Relaxed structures from a DFT study of these cases:
- tetrakis(dimethylamido)hafnium adsorbed on a full inhibitor layer of bis(dimethylamino)dimethylsilane (bound by SiMe2(NMe2)2 + H* → SiC4H12N* + C2H7N; 2.0 per nm²) on β-Si3N4(0001) with 6.0 OH and 6.0 NH per nm²
- the reaction O-H* + Hf(NMe2)4 → O-Hf(NMe2)3* + HNMe2 (Hf(NMe2)4 = tetrakis(dimethylamido)hafnium) at a full inhibitor layer of bis(dimethylamino)dimethylsilane (bound by SiMe2(NMe2)2 + H* → SiC4H12N* + C2H7N; 2.0 per nm²) on β-Si3N4(0001) with 6.0 OH and 6.0 NH per nm²
- the reaction O-[C4H12NSi]* + Hf(NMe2)4 → O-Hf(NMe2)3* + [C4H12NSi]NMe2 (Hf(NMe2)4 = tetrakis(dimethylamido)hafnium) at a full inhibitor layer of bis(dimethylamino)dimethylsilane (bound by SiMe2(NMe2)2 + H* → SiC4H12N* + C2H7N; 2.0 per nm²) on β-Si3N4(0001) with 6.0 OH and 6.0 NH per nm²
- the reaction N-H* + Hf(NMe2)4 → N-Hf(NMe2)3* + HNMe2 (Hf(NMe2)4 = tetrakis(dimethylamido)hafnium) at a full inhibitor layer of bis(dimethylamino)dimethylsilane (bound by SiMe2(NMe2)2 + H* → SiC4H12N* + C2H7N; 2.0 per nm²) on β-Si3N4(0001) with 6.0 OH and 6.0 NH per nm²
- tetrakis(dimethylamido)hafnium adsorbed on a full inhibitor layer of bis(dimethylamino)dimethylsilane (bound by SiMe2(NMe2)2 + H* → SiC4H12N* + C2H7N; 2.0 per nm²), less one molecule per cell, on β-Si3N4(0001) with 6.0 OH and 6.0 NH per nm²
- the reaction O-H* + Hf(NMe2)4 → O-Hf(NMe2)3* + HNMe2 (Hf(NMe2)4 = tetrakis(dimethylamido)hafnium) at a full inhibitor layer of bis(dimethylamino)dimethylsilane (bound by SiMe2(NMe2)2 + H* → SiC4H12N* + C2H7N; 2.0 per nm²), less one molecule per cell, on β-Si3N4(0001) with 6.0 OH and 6.0 NH per nm²
- the reaction N-H* + Hf(NMe2)4 → N-Hf(NMe2)3* + HNMe2 (Hf(NMe2)4 = tetrakis(dimethylamido)hafnium) at a full inhibitor layer of bis(dimethylamino)dimethylsilane (bound by SiMe2(NMe2)2 + H* → SiC4H12N* + C2H7N; 2.0 per nm²), less one molecule per cell, on β-Si3N4(0001) with 6.0 OH and 6.0 NH per nm²
- the reaction O-[C4H12NSi]* + Hf(NMe2)4 → O-Hf(NMe2)3* + [C4H12NSi]NMe2 (Hf(NMe2)4 = tetrakis(dimethylamido)hafnium) at a full inhibitor layer of bis(dimethylamino)dimethylsilane (bound by SiMe2(NMe2)2 + H* → SiC4H12N* + C2H7N; 2.0 per nm²), less one molecule per cell, on β-Si3N4(0001) with 6.0 OH and 6.0 NH per nm²

They can include metastable forms and reference structures, such as a clean host or a free molecule. Learned potentials proposed many of the starting structures, and made any amorphous part.

A slab (C18H86HfN66O9Si48), relaxed in r2SCAN+rVV10 with the first 60 atoms held:
228
Lattice="13.1581 0 0 -6.5791 11.3953 0 0 0 32.5" pbc="T T F"
H 10.907 0.976 6
H 6.859 1.361 6
H 1.971 1.461 6
H 4.328 4.775 6
H 0.28 5.159 6
H 8.55 5.26 6
H -2.251 8.573 6
H 6.859 8.958 6
H 1.971 9.058 6
H 4.546 1.866 6.36
H -0.657 2.727 6.36
H 9.269 3.005 6.359
H -2.033 5.664 6.36
H 5.922 6.525 6.36
H 2.689 6.803 6.359
H 4.546 9.463 6.36
H -0.657 10.323 6.36
H -3.89 10.602 6.359
N 8.772 0 7.197
Si 10.487 0.212 7.197
Si 7.731 1.379 7.197
Si 1.52 2.207 7.197
N -0.203 2.392 7.197
N 4.609 2.426 7.197
N 8.752 2.779 7.197
N 2.193 3.798 7.197
Si 3.908 4.011 7.197
Si 1.152 5.177 7.197
Si 8.099 6.006 7.197
N -1.97 6.225 7.197
N 6.376 6.191 7.197
N 2.173 6.577 7.197
N -4.386 7.597 7.197
Si -2.672 7.809 7.197
Si 7.731 8.975 7.197
Si 1.52 9.804 7.197
N -0.203 9.989 7.197
N 4.609 10.023 7.197
N -4.406 10.375 7.197
N 4.386 0 8.649
N 10.985 1.02 8.649
N 1.97 1.372 8.649
N 6.783 1.406 8.649
Si 5.059 1.591 8.649
Si -1.152 2.42 8.649
Si 9.251 3.586 8.649
N -2.193 3.799 8.649
N 4.406 4.818 8.649
N 0.203 5.205 8.649
N 8.549 5.171 8.649
Si -1.52 5.389 8.649
Si 5.427 6.218 8.649
Si 2.672 7.384 8.649
N 4.386 7.597 8.649
N -2.173 8.617 8.649
N 1.97 8.969 8.649
N 6.782 9.003 8.649
Si 5.059 9.188 8.649
Si -1.152 10.017 8.649
Si -3.908 11.183 8.649
N 8.764 0.003 10.119
Si 10.485 0.2 10.095
Si 7.726 1.387 10.138
Si 1.511 2.207 10.089
N -0.212 2.39 10.085
N 4.643 2.412 10.12
N 8.755 2.785 10.097
N 2.193 3.795 10.111
Si 3.914 3.992 10.093
Si 1.163 5.186 10.088
Si 8.086 6.01 10.091
N -1.968 6.214 10.097
N 6.361 6.202 10.088
N 2.174 6.591 10.089
N -4.383 7.6 10.13
Si -2.664 7.806 10.118
Si 7.744 8.992 10.096
Si 1.502 9.812 10.089
N -0.229 9.989 10.115
N 4.616 10.012 10.095
N -4.374 10.383 10.101
N 10.998 0.997 11.54
N 1.986 1.378 11.525
Si -1.148 2.396 11.545
Si 9.248 3.593 11.547
N 4.374 4.831 11.523
N 0.211 5.222 11.526
N 8.531 5.167 11.531
Si -1.504 5.364 11.538
Si 5.391 6.222 11.53
Si 2.649 7.411 11.543
N 1.966 8.993 11.526
N 6.802 9.033 11.544
N 6.827 1.425 11.648
Si 5.107 1.617 11.614
N 10.966 3.782 11.638
N 4.365 7.61 11.638
N -2.172 8.59 11.61
Si 5.08 9.183 11.553
Si -1.147 10.001 11.601
Si -3.882 11.201 11.56
N 4.412 0.014 11.703
N -0.112 2.426 12.886
N 6.399 6.248 12.881
N 2.132 6.547 12.94
Si 10.526 0.22 13.008
Si 1.567 2.224 12.976
N 4.624 2.545 12.984
N 8.798 2.738 12.981
Si 3.889 4.085 13.001
Si 1.134 5.148 12.99
Si 8.059 5.995 12.979
N -2.033 6.193 12.956
Si 7.727 8.938 13.01
Si 1.576 9.824 12.995
N -0.122 9.969 12.973
N 4.601 10.032 12.974
N -4.373 10.302 12.953
N 2.198 3.809 13.143
Si -2.699 7.769 13.054
N 2.248 11.393 13.149
Si 7.757 1.363 13.158
N 8.751 7.559 13.165
H 9.611 2.67 13.59
H -2.498 5.545 13.588
H 2.905 6.451 13.598
H 4.084 9.412 13.599
H -3.621 10.252 13.636
H -0.532 2.853 13.7
H 5.953 6.596 13.717
H 4.4 1.959 13.782
H -0.581 10.233 13.838
H 8.339 4.108 14
H -0.602 5.761 14.115
H 1.862 0.423 14.159
O 4.246 5.114 14.218
H 1.939 8.022 14.172
H 6.024 9.628 14.161
O 11.089 1.087 14.252
O 2.063 1.369 14.278
O 0.137 5.145 14.283
O 8.421 5.057 14.266
O 2.161 8.967 14.26
O 6.768 9.016 14.328
O -2.26 8.443 14.486
O 7.071 1.411 14.638
H 4.818 0.538 15.041
H 0.025 8.204 15.146
H 9.783 5.531 15.595
H 9.067 1.977 15.696
H 5.673 3.19 15.69
H 5.421 7.457 15.675
H -0.331 3.31 15.758
H 10.094 3.372 15.842
H 6.655 6.21 15.808
Si 11.392 1.311 15.859
Si 4.398 5.224 15.858
H -1.621 5.511 15.916
H 4.446 9.294 15.872
H -2.356 10.507 15.888
H 3.148 10.495 15.864
C 4.398 0.187 15.986
H 0.671 1.88 16.002
H 3.976 2.838 16.011
H 1.915 3.975 15.969
Si -2.494 7.847 16.033
H 3.428 0.68 16.13
H 8.257 8.254 16.144
C -2.571 5.992 16.158
C 5.678 6.524 16.183
H 0.361 6.847 16.228
C 0.143 7.923 16.19
C -0.283 2.339 16.255
C 9.917 2.376 16.262
C 4.81 3.48 16.304
C 4.016 10.142 16.42
H 7.859 4.384 16.632
N 2.931 5.687 16.641
H 1.014 8.453 16.573
N 4.987 11.193 16.618
Hf 7.061 1.372 16.744
C 1.965 4.618 16.847
C -4.052 8.532 16.775
N -1.069 8.28 16.922
H -4.062 9.616 16.879
H 0.964 5.03 16.999
H 6.59 9.883 16.978
N 5.303 0.465 17.082
H -2.764 5.779 17.215
H 5.789 6.759 17.242
H -0.298 2.543 17.332
H 9.676 2.507 17.31
H 5.013 3.314 17.359
H 3.655 9.757 17.381
C 6.108 10.761 17.426
H 0.277 0.152 17.516
H 3.573 7.47 17.56
H 2.211 3.994 17.722
C 7.659 4.276 17.701
C 2.974 6.588 17.783
H -4.226 8.096 17.763
H 0.248 9.939 17.771
H 6.869 4.992 17.966
H 1.962 6.926 18.023
N 8.095 0.177 18.067
N 7.288 2.928 18.051
H 8.567 4.592 18.24
C 4.696 0.105 18.344
H -0.868 6.663 18.302
C -1.041 7.751 18.28
H 1.882 9.491 18.314
C 1.078 10.238 18.405
H -2.148 10.435 18.362
H 5.782 10.483 18.439
H 3.774 0.683 18.515
H 3.381 6.11 18.69
H 10.081 0.037 18.814
H -1.985 7.954 18.793
H -0.244 8.216 18.865
C 9.138 0.57 18.997
H 9.339 1.638 18.954
H 5.377 0.296 19.173
C 6.926 2.853 19.448
H 0.744 10.198 19.456
H 5.999 3.412 19.664
H 6.777 1.819 19.759
H 8.832 0.337 20.029
H 7.712 3.285 20.087

A slab (C16H82HfN66O9Si47), relaxed in r2SCAN+rVV10 with the first 60 atoms held:
221
Lattice="13.1581 0 0 -6.5791 11.3953 0 0 0 30" pbc="T T F"
H 10.907 0.976 6
H 6.859 1.361 6
H 1.971 1.461 6
H 4.328 4.775 6
H 0.28 5.159 6
H 8.55 5.26 6
H -2.251 8.573 6
H 6.859 8.958 6
H 1.971 9.058 6
H 4.546 1.866 6.36
H -0.657 2.727 6.36
H 9.269 3.005 6.359
H -2.033 5.664 6.36
H 5.922 6.525 6.36
H 2.689 6.803 6.359
H 4.546 9.463 6.36
H -0.657 10.323 6.36
H -3.89 10.602 6.359
N 8.772 0 7.197
Si 10.487 0.212 7.197
Si 7.731 1.379 7.197
Si 1.52 2.207 7.197
N -0.203 2.392 7.197
N 4.609 2.426 7.197
N 8.752 2.779 7.197
N 2.193 3.798 7.197
Si 3.908 4.011 7.197
Si 1.152 5.177 7.197
Si 8.099 6.006 7.197
N -1.97 6.225 7.197
N 6.376 6.191 7.197
N 2.173 6.577 7.197
N -4.386 7.597 7.197
Si -2.672 7.809 7.197
Si 7.731 8.975 7.197
Si 1.52 9.804 7.197
N -0.203 9.989 7.197
N 4.609 10.023 7.197
N -4.406 10.375 7.197
N 4.386 0 8.649
N 10.985 1.02 8.649
N 1.97 1.372 8.649
N 6.783 1.406 8.649
Si 5.059 1.591 8.649
Si -1.152 2.42 8.649
Si 9.251 3.586 8.649
N -2.193 3.799 8.649
N 4.406 4.818 8.649
N 0.203 5.205 8.649
N 8.549 5.171 8.649
Si -1.52 5.389 8.649
Si 5.427 6.218 8.649
Si 2.672 7.384 8.649
N 4.386 7.597 8.649
N -2.173 8.617 8.649
N 1.97 8.969 8.649
N 6.782 9.003 8.649
Si 5.059 9.188 8.649
Si -1.152 10.017 8.649
Si -3.908 11.183 8.649
N 8.771 0 10.115
Si 10.49 0.199 10.099
Si 7.737 1.387 10.102
Si 1.506 2.21 10.092
N -0.22 2.394 10.095
N 4.622 2.413 10.103
N 8.76 2.791 10.098
N 2.19 3.8 10.12
Si 3.912 3.998 10.1
Si 1.159 5.191 10.098
Si 8.087 6.008 10.096
N -1.964 6.209 10.103
N 6.36 6.19 10.099
N 2.187 6.589 10.096
N 8.77 7.598 10.122
Si -2.668 7.799 10.107
Si 7.738 8.987 10.098
Si 1.509 9.806 10.094
N -0.218 9.989 10.1
N 4.621 10.01 10.103
N -4.394 10.384 10.093
N 1.967 1.377 11.53
N 0.218 5.233 11.55
N 8.547 5.181 11.543
N 1.986 8.985 11.533
Si -3.905 11.199 11.548
N 10.976 1.006 11.551
N 6.802 1.413 11.56
Si 5.083 1.582 11.567
Si -1.16 2.403 11.559
Si 9.244 3.6 11.557
N 4.396 4.806 11.554
Si -1.504 5.383 11.566
Si 5.419 6.202 11.563
Si 2.674 7.405 11.552
N -2.181 8.596 11.566
N 6.8 9.028 11.552
Si 5.08 9.188 11.571
Si -1.16 9.998 11.566
N -2.192 11.392 11.649
N 10.963 3.795 11.666
N 4.392 7.598 11.668
N -0.131 2.411 12.909
N 6.438 6.203 12.925
N -0.144 9.986 12.925
Si 10.477 0.234 13.016
Si 7.716 1.344 13.036
Si 1.549 2.212 12.99
N 4.585 2.455 12.96
N 8.745 2.733 12.967
Si 3.905 4.016 13.013
Si 1.15 5.144 13.013
Si 8.117 6.015 13.005
N -2.01 6.237 12.988
N 2.182 6.526 12.958
Si -2.673 7.829 13.044
Si 7.728 8.948 13.015
Si 1.533 9.81 12.997
N 4.582 10.058 12.98
N -4.393 10.327 12.961
N 2.201 3.792 13.161
N -4.381 7.592 13.164
N 2.198 11.386 13.155
H 9.53 2.635 13.609
H -2.512 5.608 13.615
H 2.967 6.435 13.601
H -3.59 10.207 13.58
H 4.248 1.826 13.684
H -0.565 2.8 13.735
H 4.144 9.429 13.651
H 5.993 6.574 13.755
H -0.656 9.949 13.801
H 1.898 0.385 14.106
H -0.587 5.775 14.134
H 1.83 7.989 14.133
H 8.443 4.208 14.16
O 10.945 1.144 14.279
O 2.041 1.337 14.287
O 4.373 4.889 14.303
O 0.17 5.184 14.321
O 8.617 5.158 14.317
O -2.179 8.72 14.31
O 2.01 8.935 14.299
O 6.778 8.967 14.348
H 6.102 9.664 14.328
O 6.823 1.358 14.403
H 6.262 2.136 14.547
H -2.543 8.57 15.265
H -0.63 3.278 15.825
Si 11.264 1.156 15.901
H 0.476 1.912 15.887
H 3.471 2.167 15.934
Si 4.573 4.756 15.936
H 8.227 7.908 15.874
H -4.269 10.202 15.871
H 6.744 5.936 16.001
H 3.133 10.272 16.006
H 5.403 7.073 16.081
H 4.905 1.164 16.159
H 8.835 1.185 16.341
C -0.476 2.29 16.265
N 5.26 3.222 16.342
H 2.199 4.171 16.345
H 2.432 5.908 16.35
H 4.325 9.002 16.255
H 9.493 2.815 16.367
C 5.753 6.099 16.433
H -0.95 6.595 16.398
H 0.622 10.498 16.384
N 5.08 10.964 16.423
C 4.392 2.067 16.51
H -1.94 5.138 16.545
C 4.013 10 16.591
H -2.718 10.688 16.562
C 9.689 1.781 16.671
C 2.877 4.963 16.674
H 9.183 6.694 16.729
H 1.803 8.26 16.708
C -3.581 10.035 16.71
C -4.307 7.735 16.755
N -3.153 8.64 16.767
H 7.171 3.895 16.927
H 6.636 9.654 16.919
H 6.945 2.149 16.958
H -0.256 5.155 17.122
C -1.179 5.744 17.063
H -6.123 11.365 17.061
C 6.457 3.105 17.16
C 6.245 10.633 17.215
H -0.385 2.435 17.346
C 0.3 10.363 17.426
H 5.864 6.163 17.518
H 4.118 1.906 17.565
H 8.203 7.868 17.636
H 3.71 9.911 17.644
H -4.104 10.356 17.622
H -0.635 10.919 17.558
C 1.344 8.199 17.703
H 9.725 1.759 17.764
H 2.902 4.961 17.767
N 0.117 8.967 17.771
H 1.146 7.149 17.929
H 1.052 10.842 18.073
H 6.232 3.145 18.238
Hf -1.693 8.21 18.226
H 6.015 10.592 18.292
N -1.637 6.207 18.361
H 2.081 8.561 18.434
H 10.362 4.511 18.832
C -1.994 5.137 19.254
H -1.139 4.475 19.454
H -4.062 7.908 19.759
N -2.319 9.076 19.943
H -2.341 5.537 20.208
C -3.645 8.7 20.392
H -4.349 9.544 20.364
H -0.723 10.339 20.424
C -1.719 10.084 20.789
H -2.322 11.004 20.815
H -3.631 8.316 21.422
H -1.62 9.732 21.825

A slab (C16H82HfN66O9Si47), relaxed in r2SCAN+rVV10 with the first 60 atoms held:
221
Lattice="13.1581 0 0 -6.5791 11.3953 0 0 0 30" pbc="T T F"
H 10.907 0.976 6
H 6.859 1.361 6
H 1.971 1.461 6
H 4.328 4.775 6
H 0.28 5.159 6
H 8.55 5.26 6
H -2.251 8.573 6
H 6.859 8.958 6
H 1.971 9.058 6
H 4.546 1.866 6.36
H -0.657 2.727 6.36
H 9.269 3.005 6.359
H -2.033 5.664 6.36
H 5.922 6.525 6.36
H 2.689 6.803 6.359
H 4.546 9.463 6.36
H -0.657 10.323 6.36
H -3.89 10.602 6.359
N 8.772 0 7.197
Si 10.487 0.212 7.197
Si 7.731 1.379 7.197
Si 1.52 2.207 7.197
N -0.203 2.392 7.197
N 4.609 2.426 7.197
N 8.752 2.779 7.197
N 2.193 3.798 7.197
Si 3.908 4.011 7.197
Si 1.152 5.177 7.197
Si 8.099 6.006 7.197
N -1.97 6.225 7.197
N 6.376 6.191 7.197
N 2.173 6.577 7.197
N -4.386 7.597 7.197
Si -2.672 7.809 7.197
Si 7.731 8.975 7.197
Si 1.52 9.804 7.197
N -0.203 9.989 7.197
N 4.609 10.023 7.197
N -4.406 10.375 7.197
N 4.386 0 8.649
N 10.985 1.02 8.649
N 1.97 1.372 8.649
N 6.783 1.406 8.649
Si 5.059 1.591 8.649
Si -1.152 2.42 8.649
Si 9.251 3.586 8.649
N -2.193 3.799 8.649
N 4.406 4.818 8.649
N 0.203 5.205 8.649
N 8.549 5.171 8.649
Si -1.52 5.389 8.649
Si 5.427 6.218 8.649
Si 2.672 7.384 8.649
N 4.386 7.597 8.649
N -2.173 8.617 8.649
N 1.97 8.969 8.649
N 6.782 9.003 8.649
Si 5.059 9.188 8.649
Si -1.152 10.017 8.649
Si -3.908 11.183 8.649
N 8.769 0 10.117
Si 10.489 0.199 10.097
Si 7.736 1.387 10.101
Si 1.507 2.208 10.094
N -0.219 2.391 10.094
N 4.618 2.411 10.105
N 8.761 2.787 10.093
N 2.19 3.799 10.121
Si 3.911 3.997 10.101
Si 1.161 5.191 10.097
Si 8.086 6.009 10.092
N -1.962 6.213 10.099
N 6.36 6.19 10.096
N 2.187 6.59 10.097
N 8.77 7.597 10.117
Si -2.669 7.801 10.108
Si 7.738 8.986 10.102
Si 1.509 9.805 10.096
N -0.219 9.989 10.102
N 4.624 10.011 10.103
N -4.394 10.386 10.098
N 10.971 1.01 11.547
N 1.966 1.379 11.539
Si 9.247 3.598 11.549
N 0.22 5.232 11.547
N 8.546 5.176 11.531
N 1.985 8.986 11.536
N 6.798 1.422 11.557
Si 5.078 1.584 11.572
Si -1.163 2.403 11.555
N 4.397 4.802 11.555
Si -1.5 5.383 11.557
Si 5.416 6.203 11.558
Si 2.676 7.408 11.553
N -2.184 8.6 11.571
N 6.806 9.021 11.56
Si 5.085 9.189 11.571
Si -1.157 9.996 11.57
Si -3.907 11.197 11.558
N 10.964 3.797 11.656
N 4.392 7.599 11.663
N -2.192 11.392 11.661
N -0.142 2.42 12.911
N 6.437 6.202 12.916
N -0.139 9.97 12.929
Si 10.476 0.229 13.009
Si 7.718 1.344 13.03
Si 1.536 2.217 12.995
N 4.579 2.453 12.981
N 8.754 2.727 12.957
Si 3.901 4.027 13.021
Si 1.15 5.15 13.011
Si 8.114 6.009 12.988
N -2.01 6.231 12.974
N 2.18 6.531 12.956
Si -2.675 7.82 13.042
Si 7.729 8.945 13.029
Si 1.544 9.808 13.005
N 4.587 10.068 12.961
N -4.397 10.328 12.973
N 8.776 7.582 13.147
N 2.198 3.794 13.163
N 2.196 11.39 13.156
H 9.539 2.631 13.599
H -2.514 5.591 13.585
H 2.96 6.446 13.605
H -3.612 10.223 13.617
H 4.14 1.824 13.652
H -0.571 2.841 13.725
H 4.265 9.443 13.695
H 5.989 6.54 13.756
H -0.652 9.97 13.805
H 1.86 0.4 14.139
H 8.43 4.186 14.121
H -0.58 5.777 14.155
H 1.838 8.014 14.194
O 10.94 1.132 14.281
O 2.015 1.352 14.304
H 6.086 2.049 14.316
O 4.362 4.923 14.294
O 8.606 5.134 14.289
O 0.177 5.183 14.323
O -2.193 8.682 14.341
O 2.037 8.96 14.323
O 6.792 1.386 14.374
O 6.816 8.951 14.385
H 6.324 9.767 14.578
H -2.303 8.266 15.268
H -2.612 5.714 15.603
H 5.739 7.099 15.827
H 8.697 7.319 15.791
H 0.347 10.259 15.789
Si 11.309 1.099 15.883
H 0.228 2.495 15.863
H -1.227 3.484 15.929
Si 4.545 4.947 15.939
H 6.88 5.774 15.95
H 3.05 2.616 16.145
H 3.855 9.804 16.054
C -0.775 2.557 16.29
H 2.072 4.922 16.297
C 5.916 6.136 16.312
H 2.705 6.563 16.272
N 5.569 11.019 16.26
H 8.976 0.458 16.425
H 4.304 1.403 16.374
H -1.065 6.058 16.397
H -1.295 10.409 16.431
N 4.965 3.399 16.541
C -2.151 6.113 16.513
H 0.888 0.469 16.616
H 9.219 2.19 16.579
C 2.913 5.544 16.616
H 5.322 8.958 16.56
C 3.947 2.382 16.719
C 4.752 9.883 16.672
C -0.231 10.404 16.708
C 9.68 1.217 16.775
H 6.636 2.157 16.832
N -2.583 7.488 16.763
C -4.044 7.556 16.774
H -5.784 10.112 16.806
H -4.373 8.563 17.037
C -6.32 11.051 16.977
H 6.59 0.007 17.096
H 6.938 3.873 17.091
H 2.024 8.993 17.06
C 6.202 3.081 17.227
H -2.443 5.429 17.327
H -0.67 2.65 17.376
H 6.003 6.323 17.386
H 8.67 6.85 17.494
H 2.93 5.564 17.709
N 0.048 9.362 17.681
H 4.432 9.953 17.723
H 3.661 2.275 17.777
H 9.788 1.112 17.858
C 1.458 9.239 17.968
H 6.705 11.167 18.064
H 0.394 6.358 18.162
H 6.041 2.946 18.308
Hf -1.556 8.378 18.383
H 1.869 10.177 18.368
H 1.634 8.455 18.708
H 2.791 0.108 18.784
H 4.563 0.137 18.812
H -0.272 5.01 19.089
C 0.069 6.053 19.164
N -2.854 9.663 19.235
C -2.898 11.105 19.293
H -4.947 9.352 19.387
N -0.967 6.932 19.676
H 0.961 6.068 19.807
H -3.95 7.948 19.778
C -4.004 9.042 19.861
H 3.654 0.073 20.331
H -4.069 9.284 20.931
C -1.363 6.573 21.018
H -1.746 5.543 21.066
H -2.143 7.244 21.382
H -0.517 6.635 21.717

A slab (C8H58N62O9Si47), relaxed in r2SCAN+rVV10 with the first 60 atoms held:
184
Lattice="13.1581 0 0 -6.5791 11.3953 0 0 0 25" pbc="T T F"
H 10.907 0.976 6
H 6.859 1.361 6
H 1.971 1.461 6
H 4.328 4.775 6
H 0.28 5.159 6
H 8.55 5.26 6
H -2.251 8.573 6
H 6.859 8.958 6
H 1.971 9.058 6
H 4.546 1.866 6.36
H -0.657 2.727 6.36
H 9.269 3.005 6.359
H -2.033 5.664 6.36
H 5.922 6.525 6.36
H 2.689 6.803 6.359
H 4.546 9.463 6.36
H -0.657 10.323 6.36
H -3.89 10.602 6.359
N 8.772 0 7.197
Si 10.487 0.212 7.197
Si 7.731 1.379 7.197
Si 1.52 2.207 7.197
N -0.203 2.392 7.197
N 4.609 2.426 7.197
N 8.752 2.779 7.197
N 2.193 3.798 7.197
Si 3.908 4.011 7.197
Si 1.152 5.177 7.197
Si 8.099 6.006 7.197
N -1.97 6.225 7.197
N 6.376 6.191 7.197
N 2.173 6.577 7.197
N -4.386 7.597 7.197
Si -2.672 7.809 7.197
Si 7.731 8.975 7.197
Si 1.52 9.804 7.197
N -0.203 9.989 7.197
N 4.609 10.023 7.197
N -4.406 10.375 7.197
N 4.386 0 8.649
N 10.985 1.02 8.649
N 1.97 1.372 8.649
N 6.783 1.406 8.649
Si 5.059 1.591 8.649
Si -1.152 2.42 8.649
Si 9.251 3.586 8.649
N -2.193 3.799 8.649
N 4.406 4.818 8.649
N 0.203 5.205 8.649
N 8.549 5.171 8.649
Si -1.52 5.389 8.649
Si 5.427 6.218 8.649
Si 2.672 7.384 8.649
N 4.386 7.597 8.649
N -2.173 8.617 8.649
N 1.97 8.969 8.649
N 6.782 9.003 8.649
Si 5.059 9.188 8.649
Si -1.152 10.017 8.649
Si -3.908 11.183 8.649
N 8.771 -0.001 10.113
Si 10.489 0.2 10.098
Si 7.737 1.386 10.103
Si 1.506 2.211 10.093
N -0.22 2.394 10.095
N 4.619 2.412 10.102
N 8.761 2.79 10.098
N 2.19 3.8 10.12
Si 3.911 3.998 10.101
Si 1.16 5.192 10.099
Si 8.084 6.007 10.094
N -1.962 6.211 10.102
N 6.359 6.19 10.098
N 2.186 6.59 10.097
N 8.771 7.596 10.119
Si -2.669 7.797 10.098
Si 7.738 8.986 10.1
Si 1.509 9.805 10.096
N -0.219 9.988 10.1
N 4.622 10.011 10.101
N -4.394 10.385 10.097
N 10.97 1.012 11.547
N 1.962 1.379 11.535
N 8.542 5.179 11.539
N 1.972 8.98 11.539
N 6.801 1.417 11.558
Si 5.082 1.586 11.567
Si -1.162 2.405 11.557
Si 9.244 3.6 11.556
N 4.394 4.806 11.556
N 0.221 5.234 11.553
Si -1.498 5.382 11.564
Si 5.416 6.203 11.562
Si 2.673 7.405 11.557
N -2.179 8.602 11.556
N 6.802 9.019 11.555
Si 5.081 9.187 11.567
Si -1.155 10.004 11.565
Si -3.909 11.202 11.552
N 10.962 3.799 11.664
N 4.39 7.598 11.663
N -2.192 11.392 11.66
N -0.139 2.421 12.911
N 6.435 6.209 12.926
N -0.141 9.98 12.929
Si 10.476 0.225 13.007
Si 7.714 1.349 13.037
Si 1.541 2.217 12.995
N 4.58 2.458 12.951
N 8.748 2.735 12.972
Si 3.903 4.017 13.017
Si 1.15 5.148 13.02
Si 8.114 6.013 12.998
N -2.007 6.245 12.978
N 2.181 6.528 12.96
Si -2.689 7.819 13.001
Si 7.715 8.953 13.027
Si 1.545 9.812 13.005
N 4.584 10.064 12.953
N -4.408 10.334 12.966
N 2.196 11.394 13.139
N 2.199 3.794 13.164
N -4.385 7.593 13.155
H 9.538 2.627 13.606
H -2.498 5.616 13.614
H 2.953 6.457 13.62
H -3.615 10.238 13.599
H 4.308 1.837 13.706
H -0.57 2.824 13.733
H 4.278 9.443 13.696
H 5.997 6.597 13.751
H -0.608 10.215 13.796
H 1.846 0.393 14.123
H 8.476 4.206 14.14
H -0.551 5.799 14.202
H 1.826 8.033 14.224
O 10.946 1.109 14.292
O 2.001 1.342 14.303
O 4.378 4.875 14.315
O 0.184 5.175 14.338
O 8.641 5.158 14.299
O -2.21 8.717 14.309
O 2.036 8.977 14.327
O 6.813 1.33 14.394
O 6.809 8.933 14.382
H 6.305 2.121 14.649
H 6.305 9.734 14.624
H -2.697 8.482 15.105
H 3.477 2.219 15.828
Si 11.335 0.999 15.888
H 0.345 2.233 15.859
Si 4.722 4.731 15.92
H 6.994 5.741 15.925
H -1.027 3.33 16.016
H 5.736 6.966 15.966
H 3.641 9.816 15.974
H 4.79 1.102 16.212
N 5.339 3.135 16.246
N 5.48 10.84 16.209
C -0.636 2.356 16.322
C 6.018 5.983 16.35
H 8.96 0.534 16.435
H 5.021 8.798 16.396
C 4.354 2.078 16.459
H 2.319 4.413 16.46
H 0.85 0.113 16.648
C 4.553 9.77 16.573
H 9.366 2.227 16.678
H 2.802 6.09 16.661
C 9.734 1.206 16.813
C 3.126 5.057 16.819
H 7.258 3.693 16.917
H 7.164 9.773 16.856
H 6.903 1.967 17.004
C 6.712 10.761 16.989
C 6.479 2.965 17.141
H -0.492 2.393 17.406
H 6.129 6.077 17.433
H 4.013 2.035 17.504
H 4.265 9.812 17.634
H 9.849 1.035 17.886
H 3.231 4.906 17.897
H 6.541 10.909 18.066
H 6.2 3.068 18.201
